Relaxed structures from a DFT study of CH3C(CH2)NH2 adsorbed on Mo/N-terminated β-Mo2N(001)

They can include metastable forms and reference structures, such as a clean host or a free molecule. Learned potentials proposed many of the starting structures, and made any amorphous part.

A slab (C3H7Mo72N37), relaxed in rev-vdW-DF2 with the first 72 atoms held:
119
Lattice="12.0037 0 0 -3.0009 9.0027 0 0 0 27.5" pbc="T T F"
Mo 1.511 1.5 6
Mo 7.512 1.5 6
Mo -1.49 4.501 6
Mo 4.511 4.501 6
Mo 1.51 7.502 6
Mo 7.512 7.502 6
N 0.01 0 6.094
N 6.012 0 6.094
N 3.011 3.001 6.094
N 9.013 3.001 6.094
N 0.01 6.002 6.094
N 6.012 6.002 6.094
Mo 4.511 1.5 6.189
Mo 10.513 1.5 6.189
Mo 1.511 4.501 6.189
Mo 7.512 4.501 6.189
Mo -1.49 7.502 6.189
Mo 4.511 7.502 6.189
Mo 3.011 0 7.997
Mo 9.013 0 7.997
Mo 0.01 3.001 7.997
Mo 6.012 3.001 7.997
Mo 3.011 6.002 7.997
Mo 9.013 6.002 7.997
N 1.511 1.5 8.091
N 7.512 1.5 8.091
N -1.49 4.501 8.091
N 4.511 4.501 8.091
N 1.51 7.502 8.091
N 7.512 7.502 8.091
Mo 0.01 0 8.185
Mo 6.012 0 8.185
Mo 3.011 3.001 8.185
Mo 9.013 3.001 8.185
Mo 0.01 6.002 8.185
Mo 6.012 6.002 8.185
Mo 4.511 1.5 9.993
Mo 10.513 1.5 9.993
Mo 1.511 4.501 9.993
Mo 7.512 4.501 9.993
Mo -1.49 7.502 9.993
Mo 4.511 7.502 9.993
N 3.011 0 10.088
N 9.013 0 10.088
N 0.01 3.001 10.088
N 6.012 3.001 10.088
N 3.011 6.002 10.088
N 9.013 6.002 10.088
Mo 1.511 1.5 10.182
Mo 7.512 1.5 10.182
Mo -1.49 4.501 10.182
Mo 4.511 4.501 10.182
Mo 1.51 7.502 10.182
Mo 7.512 7.502 10.182
Mo 0.01 0 11.99
Mo 6.012 0 11.99
Mo 3.011 3.001 11.99
Mo 9.013 3.001 11.99
Mo 0.01 6.002 11.99
Mo 6.012 6.002 11.99
N 4.511 1.5 12.084
N 10.513 1.5 12.084
N 1.511 4.501 12.084
N 7.512 4.501 12.084
N -1.49 7.502 12.084
N 4.511 7.502 12.084
Mo 3.011 0 12.178
Mo 9.013 0 12.178
Mo 0.01 3.001 12.178
Mo 6.012 3.001 12.178
Mo 3.011 6.002 12.178
Mo 9.013 6.002 12.178
N 0.011 0.003 14.048
N 3.002 3.019 14.043
Mo 1.509 1.522 14.123
Mo 7.514 1.484 14.146
N 9.011 3 14.058
N 0.003 6.016 14.061
N 6.023 5.991 14.062
N 3.015 8.995 14.073
Mo 4.5 1.507 14.236
Mo -1.498 4.517 14.157
Mo 4.489 4.494 14.182
Mo 1.544 7.495 14.174
Mo 7.533 7.486 14.155
Mo 10.515 1.503 14.253
Mo 1.523 4.512 14.262
Mo 7.558 4.533 14.252
Mo -1.516 7.486 14.264
Mo 4.504 7.479 14.255
Mo 3.007 0.018 15.971
Mo 5.989 2.944 15.99
Mo 0.003 2.998 15.973
Mo 3.015 6.024 16.011
Mo 9.015 5.996 15.985
Mo 6.022 8.98 15.971
Mo 8.952 8.997 16.042
Mo 5.956 0.13 16.11
Mo 3.081 2.945 16.125
Mo 9.068 3.021 16.052
Mo 0.023 5.969 16.054
Mo 6.009 6.012 16.054
N 1.458 1.512 16.229
N 7.614 1.498 16.26
N -1.476 4.523 16.347
N 4.516 4.528 16.328
N 1.514 7.496 16.314
N 7.519 7.474 16.342
C 5.259 1.618 17.748
C 3.81 1.879 18.04
N 3.14 0.55 18.116
H 5.886 2.513 18.073
H 5.738 0.811 18.383
H 2.19 0.643 18.491
H 0.655 8.893 18.72
H 4.053 3.683 19.226
C 3.552 2.706 19.297
H 2.476 2.898 19.437
H 3.934 2.191 20.204

A slab (C3H7Mo72N37), relaxed in rev-vdW-DF2 with the first 72 atoms held:
119
Lattice="12.0037 0 0 -3.0009 9.0027 0 0 0 27.5" pbc="T T F"
Mo 1.511 1.5 6
Mo 7.512 1.5 6
Mo -1.49 4.501 6
Mo 4.511 4.501 6
Mo 1.51 7.502 6
Mo 7.512 7.502 6
N 0.01 0 6.094
N 6.012 0 6.094
N 3.011 3.001 6.094
N 9.013 3.001 6.094
N 0.01 6.002 6.094
N 6.012 6.002 6.094
Mo 4.511 1.5 6.189
Mo 10.513 1.5 6.189
Mo 1.511 4.501 6.189
Mo 7.512 4.501 6.189
Mo -1.49 7.502 6.189
Mo 4.511 7.502 6.189
Mo 3.011 0 7.997
Mo 9.013 0 7.997
Mo 0.01 3.001 7.997
Mo 6.012 3.001 7.997
Mo 3.011 6.002 7.997
Mo 9.013 6.002 7.997
N 1.511 1.5 8.091
N 7.512 1.5 8.091
N -1.49 4.501 8.091
N 4.511 4.501 8.091
N 1.51 7.502 8.091
N 7.512 7.502 8.091
Mo 0.01 0 8.185
Mo 6.012 0 8.185
Mo 3.011 3.001 8.185
Mo 9.013 3.001 8.185
Mo 0.01 6.002 8.185
Mo 6.012 6.002 8.185
Mo 4.511 1.5 9.993
Mo 10.513 1.5 9.993
Mo 1.511 4.501 9.993
Mo 7.512 4.501 9.993
Mo -1.49 7.502 9.993
Mo 4.511 7.502 9.993
N 3.011 0 10.088
N 9.013 0 10.088
N 0.01 3.001 10.088
N 6.012 3.001 10.088
N 3.011 6.002 10.088
N 9.013 6.002 10.088
Mo 1.511 1.5 10.182
Mo 7.512 1.5 10.182
Mo -1.49 4.501 10.182
Mo 4.511 4.501 10.182
Mo 1.51 7.502 10.182
Mo 7.512 7.502 10.182
Mo 0.01 0 11.99
Mo 6.012 0 11.99
Mo 3.011 3.001 11.99
Mo 9.013 3.001 11.99
Mo 0.01 6.002 11.99
Mo 6.012 6.002 11.99
N 4.511 1.5 12.084
N 10.513 1.5 12.084
N 1.511 4.501 12.084
N 7.512 4.501 12.084
N -1.49 7.502 12.084
N 4.511 7.502 12.084
Mo 3.011 0 12.178
Mo 9.013 0 12.178
Mo 0.01 3.001 12.178
Mo 6.012 3.001 12.178
Mo 3.011 6.002 12.178
Mo 9.013 6.002 12.178
N 0.006 0.005 14.051
Mo 1.505 1.525 14.137
Mo 7.513 1.488 14.127
N 3.003 3.009 14.075
N 9.012 3.004 14.054
N -0.003 6.022 14.057
N 6.016 5.985 14.061
N 3.02 8.992 14.059
Mo 4.513 1.51 14.228
Mo -1.503 4.519 14.155
Mo 1.501 4.527 14.244
Mo 4.491 4.492 14.183
Mo 1.547 7.499 14.173
Mo 4.5 7.484 14.247
Mo 7.527 7.486 14.154
Mo 10.514 1.509 14.251
Mo 7.537 4.52 14.26
Mo -1.519 7.496 14.261
Mo 3.011 0.01 15.967
Mo 5.993 2.943 15.986
Mo -0.01 3 15.966
Mo 9.066 3.034 16.05
Mo 0.014 5.989 16.047
Mo 2.999 6.005 16
Mo 9.009 6 15.981
Mo 6.017 8.983 15.97
Mo 8.945 8.999 16.046
Mo 5.972 0.127 16.108
Mo 3.075 2.962 16.143
Mo 6.012 6.046 16.055
N 1.44 1.512 16.246
N 7.619 1.503 16.233
N -1.48 4.536 16.347
N 4.546 4.543 16.316
N 1.527 7.495 16.311
N 7.52 7.488 16.348
C 5.319 1.51 17.824
C 3.847 1.738 17.895
H 5.87 2.501 18.005
N 3.158 0.454 18.108
H 2.557 3.578 18.076
H 2.226 0.555 18.521
H 5.743 0.919 18.67
C 3.272 2.902 18.677
H 0.713 8.794 18.664
H 4.052 3.585 19.04
H 2.623 2.581 19.508

A slab (C3H7Mo72N37), relaxed in rev-vdW-DF2 with the first 72 atoms held:
119
Lattice="12.0037 0 0 -3.0009 9.0027 0 0 0 27.5" pbc="T T F"
Mo 1.511 1.5 6
Mo 7.512 1.5 6
Mo -1.49 4.501 6
Mo 4.511 4.501 6
Mo 1.51 7.502 6
Mo 7.512 7.502 6
N 0.01 0 6.094
N 6.012 0 6.094
N 3.011 3.001 6.094
N 9.013 3.001 6.094
N 0.01 6.002 6.094
N 6.012 6.002 6.094
Mo 4.511 1.5 6.189
Mo 10.513 1.5 6.189
Mo 1.511 4.501 6.189
Mo 7.512 4.501 6.189
Mo -1.49 7.502 6.189
Mo 4.511 7.502 6.189
Mo 3.011 0 7.997
Mo 9.013 0 7.997
Mo 0.01 3.001 7.997
Mo 6.012 3.001 7.997
Mo 3.011 6.002 7.997
Mo 9.013 6.002 7.997
N 1.511 1.5 8.091
N 7.512 1.5 8.091
N -1.49 4.501 8.091
N 4.511 4.501 8.091
N 1.51 7.502 8.091
N 7.512 7.502 8.091
Mo 0.01 0 8.185
Mo 6.012 0 8.185
Mo 3.011 3.001 8.185
Mo 9.013 3.001 8.185
Mo 0.01 6.002 8.185
Mo 6.012 6.002 8.185
Mo 4.511 1.5 9.993
Mo 10.513 1.5 9.993
Mo 1.511 4.501 9.993
Mo 7.512 4.501 9.993
Mo -1.49 7.502 9.993
Mo 4.511 7.502 9.993
N 3.011 0 10.088
N 9.013 0 10.088
N 0.01 3.001 10.088
N 6.012 3.001 10.088
N 3.011 6.002 10.088
N 9.013 6.002 10.088
Mo 1.511 1.5 10.182
Mo 7.512 1.5 10.182
Mo -1.49 4.501 10.182
Mo 4.511 4.501 10.182
Mo 1.51 7.502 10.182
Mo 7.512 7.502 10.182
Mo 0.01 0 11.99
Mo 6.012 0 11.99
Mo 3.011 3.001 11.99
Mo 9.013 3.001 11.99
Mo 0.01 6.002 11.99
Mo 6.012 6.002 11.99
N 4.511 1.5 12.084
N 10.513 1.5 12.084
N 1.511 4.501 12.084
N 7.512 4.501 12.084
N -1.49 7.502 12.084
N 4.511 7.502 12.084
Mo 3.011 0 12.178
Mo 9.013 0 12.178
Mo 0.01 3.001 12.178
Mo 6.012 3.001 12.178
Mo 3.011 6.002 12.178
Mo 9.013 6.002 12.178
N 6.011 5.998 14.035
N 6.009 0.005 14.052
N 3.009 3.008 14.07
N 9.017 2.991 14.062
N 0.009 6 14.063
Mo 7.5 7.485 14.114
N -2.992 9.002 14.054
Mo 1.509 1.498 14.164
Mo 7.513 1.502 14.174
Mo -1.485 4.495 14.162
Mo 4.539 4.529 14.18
Mo 1.519 7.487 14.163
Mo 4.521 1.529 14.258
Mo 10.517 1.497 14.264
Mo 1.517 4.511 14.269
Mo 7.521 4.491 14.263
Mo -1.511 7.487 14.26
Mo 4.493 7.508 14.256
Mo 5.96 0.044 16.037
Mo 0.014 2.996 15.978
Mo 6.009 2.997 15.997
Mo 2.999 6.004 15.983
Mo 9.014 5.992 15.975
Mo 5.984 8.947 16.018
Mo 0.004 9.001 15.974
Mo 0.061 0.038 16.053
Mo 2.999 2.982 16.068
Mo 9.018 3.015 16.052
Mo -0.018 6.013 16.059
Mo 5.956 6.037 16.163
N 7.567 7.509 16.201
N 7.504 1.512 16.334
N -1.481 4.492 16.338
N 4.49 4.479 16.318
N 1.498 7.507 16.318
N 1.526 1.511 16.354
C 5.431 7.013 18.186
N 5.875 8.422 18.197
C 6.411 5.987 18.386
H 3.33 7.581 18.385
H 3.65 5.826 18.56
H 7.442 6.269 18.628
H 6.796 8.527 18.64
H 8.212 0.022 18.696
C 4.051 6.835 18.771
H 6.076 5.066 18.87
H 4.069 6.936 19.876

A slab (C3H7Mo72N37), relaxed in rev-vdW-DF2 with the first 72 atoms held:
119
Lattice="12.0037 0 0 -3.0009 9.0027 0 0 0 27.5" pbc="T T F"
Mo 1.511 1.5 6
Mo 7.512 1.5 6
Mo -1.49 4.501 6
Mo 4.511 4.501 6
Mo 1.51 7.502 6
Mo 7.512 7.502 6
N 0.01 0 6.094
N 6.012 0 6.094
N 3.011 3.001 6.094
N 9.013 3.001 6.094
N 0.01 6.002 6.094
N 6.012 6.002 6.094
Mo 4.511 1.5 6.189
Mo 10.513 1.5 6.189
Mo 1.511 4.501 6.189
Mo 7.512 4.501 6.189
Mo -1.49 7.502 6.189
Mo 4.511 7.502 6.189
Mo 3.011 0 7.997
Mo 9.013 0 7.997
Mo 0.01 3.001 7.997
Mo 6.012 3.001 7.997
Mo 3.011 6.002 7.997
Mo 9.013 6.002 7.997
N 1.511 1.5 8.091
N 7.512 1.5 8.091
N -1.49 4.501 8.091
N 4.511 4.501 8.091
N 1.51 7.502 8.091
N 7.512 7.502 8.091
Mo 0.01 0 8.185
Mo 6.012 0 8.185
Mo 3.011 3.001 8.185
Mo 9.013 3.001 8.185
Mo 0.01 6.002 8.185
Mo 6.012 6.002 8.185
Mo 4.511 1.5 9.993
Mo 10.513 1.5 9.993
Mo 1.511 4.501 9.993
Mo 7.512 4.501 9.993
Mo -1.49 7.502 9.993
Mo 4.511 7.502 9.993
N 3.011 0 10.088
N 9.013 0 10.088
N 0.01 3.001 10.088
N 6.012 3.001 10.088
N 3.011 6.002 10.088
N 9.013 6.002 10.088
Mo 1.511 1.5 10.182
Mo 7.512 1.5 10.182
Mo -1.49 4.501 10.182
Mo 4.511 4.501 10.182
Mo 1.51 7.502 10.182
Mo 7.512 7.502 10.182
Mo 0.01 0 11.99
Mo 6.012 0 11.99
Mo 3.011 3.001 11.99
Mo 9.013 3.001 11.99
Mo 0.01 6.002 11.99
Mo 6.012 6.002 11.99
N 4.511 1.5 12.084
N 10.513 1.5 12.084
N 1.511 4.501 12.084
N 7.512 4.501 12.084
N -1.49 7.502 12.084
N 4.511 7.502 12.084
Mo 3.011 0 12.178
Mo 9.013 0 12.178
Mo 0.01 3.001 12.178
Mo 6.012 3.001 12.178
Mo 3.011 6.002 12.178
Mo 9.013 6.002 12.178
N 0.013 5.99 14.015
N 0.013 0.009 14.056
N 6.011 0.001 14.052
N 3.018 2.998 14.061
N 8.998 3.018 14.067
N 6.016 6.007 14.058
Mo 1.501 7.501 14.119
Mo 1.487 1.508 14.162
Mo 7.492 1.517 14.165
Mo 10.515 1.526 14.245
Mo -1.496 4.535 14.185
Mo 4.517 4.49 14.158
Mo 7.515 7.516 14.154
Mo 4.545 1.523 14.252
Mo 1.498 4.49 14.271
Mo 7.496 4.497 14.263
Mo -1.464 7.498 14.26
Mo 4.521 7.506 14.259
Mo 6.054 0.001 16.049
Mo 9 0.027 15.974
Mo 0.001 2.973 16.005
Mo 6.008 3.007 15.985
Mo 3.042 5.996 15.968
Mo 9.063 6.095 16.032
Mo 3.001 2.993 16.055
Mo 9.021 2.977 16.06
Mo 0.031 5.969 16.097
Mo 5.967 5.981 16.056
Mo -2.973 8.918 16.093
Mo -0.054 8.895 16.053
N 1.565 7.483 16.222
N 1.49 1.512 16.309
N 4.498 4.467 16.345
N 10.502 4.487 16.326
N 7.414 7.504 16.273
N 7.502 1.522 16.353
C -2.187 7.77 17.815
H 9.467 6.72 18.096
C -0.713 7.995 18.057
N -0.074 6.651 18.209
H 0.892 6.754 18.54
H 9.167 8.404 18.467
H -0.577 6.066 18.895
H 2.095 0.87 19.121
C -0.418 8.895 19.25
H 3.664 0.075 19.356
H -0.794 8.447 20.195

A slab (C3H7Mo72N37), relaxed in rev-vdW-DF2 with the first 72 atoms held:
119
Lattice="12.0037 0 0 -3.0009 9.0027 0 0 0 27.5" pbc="T T F"
Mo 1.511 1.5 6
Mo 7.512 1.5 6
Mo -1.49 4.501 6
Mo 4.511 4.501 6
Mo 1.51 7.502 6
Mo 7.512 7.502 6
N 0.01 0 6.094
N 6.012 0 6.094
N 3.011 3.001 6.094
N 9.013 3.001 6.094
N 0.01 6.002 6.094
N 6.012 6.002 6.094
Mo 4.511 1.5 6.189
Mo 10.513 1.5 6.189
Mo 1.511 4.501 6.189
Mo 7.512 4.501 6.189
Mo -1.49 7.502 6.189
Mo 4.511 7.502 6.189
Mo 3.011 0 7.997
Mo 9.013 0 7.997
Mo 0.01 3.001 7.997
Mo 6.012 3.001 7.997
Mo 3.011 6.002 7.997
Mo 9.013 6.002 7.997
N 1.511 1.5 8.091
N 7.512 1.5 8.091
N -1.49 4.501 8.091
N 4.511 4.501 8.091
N 1.51 7.502 8.091
N 7.512 7.502 8.091
Mo 0.01 0 8.185
Mo 6.012 0 8.185
Mo 3.011 3.001 8.185
Mo 9.013 3.001 8.185
Mo 0.01 6.002 8.185
Mo 6.012 6.002 8.185
Mo 4.511 1.5 9.993
Mo 10.513 1.5 9.993
Mo 1.511 4.501 9.993
Mo 7.512 4.501 9.993
Mo -1.49 7.502 9.993
Mo 4.511 7.502 9.993
N 3.011 0 10.088
N 9.013 0 10.088
N 0.01 3.001 10.088
N 6.012 3.001 10.088
N 3.011 6.002 10.088
N 9.013 6.002 10.088
Mo 1.511 1.5 10.182
Mo 7.512 1.5 10.182
Mo -1.49 4.501 10.182
Mo 4.511 4.501 10.182
Mo 1.51 7.502 10.182
Mo 7.512 7.502 10.182
Mo 0.01 0 11.99
Mo 6.012 0 11.99
Mo 3.011 3.001 11.99
Mo 9.013 3.001 11.99
Mo 0.01 6.002 11.99
Mo 6.012 6.002 11.99
N 4.511 1.5 12.084
N 10.513 1.5 12.084
N 1.511 4.501 12.084
N 7.512 4.501 12.084
N -1.49 7.502 12.084
N 4.511 7.502 12.084
Mo 3.011 0 12.178
Mo 9.013 0 12.178
Mo 0.01 3.001 12.178
Mo 6.012 3.001 12.178
Mo 3.011 6.002 12.178
Mo 9.013 6.002 12.178
N 11.991 0.017 14.049
N 3.023 2.999 14.013
Mo 1.498 1.523 14.112
N 9.001 3.005 14.061
N -0.001 5.997 14.054
N 6.01 5.998 14.071
Mo 1.513 7.49 14.141
N 3.016 8.989 14.061
Mo 7.51 1.498 14.164
Mo -1.504 4.533 14.165
Mo 4.49 4.498 14.188
Mo -1.507 7.503 14.237
Mo 7.495 7.515 14.165
Mo 4.506 1.502 14.262
Mo 10.479 1.473 14.252
Mo 1.515 4.475 14.257
Mo 7.517 4.506 14.275
Mo 4.529 7.516 14.269
Mo 9.005 0.003 15.99
Mo 6.026 3.004 15.991
Mo 2.927 5.946 16.028
Mo 9.02 6.008 15.998
Mo -2.981 8.952 16.043
Mo -0.015 8.975 15.955
Mo 6.029 0.057 16.057
Mo 3.038 2.973 16.095
Mo 9.032 3.001 16.055
Mo 0.107 3.069 16.052
Mo 0.095 5.987 16.09
Mo 6.025 6.01 16.067
N 1.508 1.464 16.221
N 7.54 1.521 16.349
N -1.512 4.538 16.311
N 4.536 4.498 16.326
N 7.498 7.51 16.348
N 1.531 7.583 16.264
C 1.239 5.193 17.811
C 1.013 3.72 18.057
H 2.291 5.542 18.087
N 2.357 3.079 18.207
H 2.255 2.113 18.538
H 0.609 5.845 18.465
H 2.941 3.583 18.893
H -0.858 3.921 19.133
C 0.118 3.428 19.255
H -0.069 2.348 19.361
H 0.573 3.8 20.197
